Relaxed surfaces of ScTiH4 (R-3m)

Miller indices refer to the conventional cell with roughly a = 3.2 Å, c = 15.8 Å. A slab's termination, or an adsorbate's site, needn't be the most stable one. Unless it was free, the lattice is the bulk crystal's, which may come from another functional.

A (01-12) slab (20 H, 5 Sc and 5 Ti atoms), relaxed in r2SCAN+rVV10:
30
Lattice="3.2298 0 0 0 5.5873 0 0 0 26.8166" pbc="T T F"
H 1.615 4.821 7.29
H 0 1.71 7.367
Sc 0 3.743 8.074
Ti 1.615 0.928 8.272
H 1.615 2.755 8.71
H 0 0.047 8.828
H 1.615 0.855 10.131
H 0 3.802 10.085
Sc 1.615 2.804 10.76
Ti 0 5.569 10.818
H 0 1.789 11.41
H 1.615 4.719 11.466
H 0 5.507 12.737
H 1.615 2.857 12.766
Sc 0 1.853 13.408
Ti 1.615 4.647 13.408
H 1.615 0.85 14.051
H 0 3.787 14.08
H 0 1.918 15.406
H 1.615 4.575 15.35
Ti 0 3.725 15.999
Sc 1.615 0.903 16.057
H 1.615 2.852 16.685
H 0 5.492 16.732
H 0 3.66 17.989
H 1.615 0.952 18.107
Ti 1.615 2.779 18.544
Sc 0 5.551 18.743
H 0 1.997 19.449
H 1.615 4.473 19.527

A (0001) slab (12 H, 3 Sc and 3 Ti atoms), relaxed in r2SCAN+rVV10 with the first 6 atoms held:
18
Lattice="3.2298 0 0 -1.6149 2.797 0 0 0 29.3878" pbc="T T F"
H 0 1.865 12.717
Sc 0 0 13.456
H 1.615 0.932 14.195
H 0 0 15.509
Ti 1.615 0.932 16.09
H 0 1.865 16.671
H 0 0 7.295
Sc 1.615 0.932 8.233
H 0 1.865 8.903
H 1.615 0.932 10.24
Ti 0 1.865 10.839
H 0 0 11.407
H 1.615 0.932 17.985
Sc 0 1.865 18.706
H 0 0 19.469
H 0 1.865 20.824
Ti 0 0 21.303
H 1.615 0.932 22.105
